Relaxed crystal structures

KTl (Pm-3m), relaxed in r2SCAN:
{"group": "Pm-3m", "cell": {"a": 4.208}, "sites": [["Tl", "1a", 0, 0, 0], ["K", "1b", 0.5, 0.5, 0.5]]}

KTl (R-3), no spin, relaxed in r2SCAN:
{"group": "R-3", "cell": {"a": 13.177, "c": 20.473}, "sites": [["Tl", "18f", 0.8656, 0.8463, 0.0728], ["Tl", "18f", 1.0501, 0.7489, 0.0547], ["K", "18f", 0.9089, 0.7921, 0.2322], ["K", "18f", 0.1075, 0.4797, 0.0868]]}

KTl (P-62m), relaxed in r2SCAN:
{"group": "P-62m", "cell": {"a": 10.179, "c": 11.049}, "sites": [["Tl", "6i", 0.2967, 0, 0.1468], ["Tl", "3f", 0.7921, 0, 0], ["Tl", "2e", 0, 0, 0.2443], ["K", "2c", "1/3", "2/3", 0], ["K", "6i", 0.6168, 0, 0.2733], ["K", "3g", 0.2599, 0, 0.5]]}

KTl (R3m), relaxed in r2SCAN:
{"group": "R3m", "cell": {"a": 11.197, "c": 27.213}, "sites": [["Tl", "9b", 0.1568, 0.8432, 0.0635], ["Tl", "9b", 0.1566, 0.8434, 0.943], ["Tl", "9b", 0.8899, 0.1101, 0.0036], ["Tl", "3a", 0, 0, 0.0992], ["Tl", "3a", 0, 0, 0.9031], ["K", "9b", 0.8214, 0.1786, 0.1336], ["K", "9b", 0.8084, 0.1916, 0.8849], ["K", "9b", 0.5149, 0.4851, 0.0057], ["K", "3a", 0, 0, 0.2328], ["K", "3a", 0, 0, 0.4246]]}

KTl (R32), relaxed in r2SCAN:
{"group": "R32", "cell": {"a": 10.22, "c": 32.352}, "sites": [["Tl", "18f", 0.3073, 0.0148, 0.0497], ["Tl", "9d", 0.7962, 0, 0], ["Tl", "6c", 0, 0, 0.0848], ["K", "6c", 0, 0, 0.3213], ["K", "18f", 0.5964, -0.0509, 0.0907], ["K", "9e", 0.4016, 0, 0.5]]}

KTl (P-6), relaxed in r2SCAN:
{"group": "P-6", "cell": {"a": 10.319, "c": 11.008}, "sites": [["Tl", "6l", 0.3031, 0.0233, 0.1492], ["Tl", "3j", 0.7863, 0.9845, 0], ["Tl", "2g", 0, 0, 0.2418], ["Tl", "1d", "1/3", "2/3", 0.5], ["K", "1c", "1/3", "2/3", 0], ["K", "1e", "2/3", "1/3", 0], ["K", "1f", "2/3", "1/3", 0.5], ["K", "6l", 0.5959, 0.9661, 0.2702], ["K", "3k", 0.2335, 0.9766, 0.5]]}
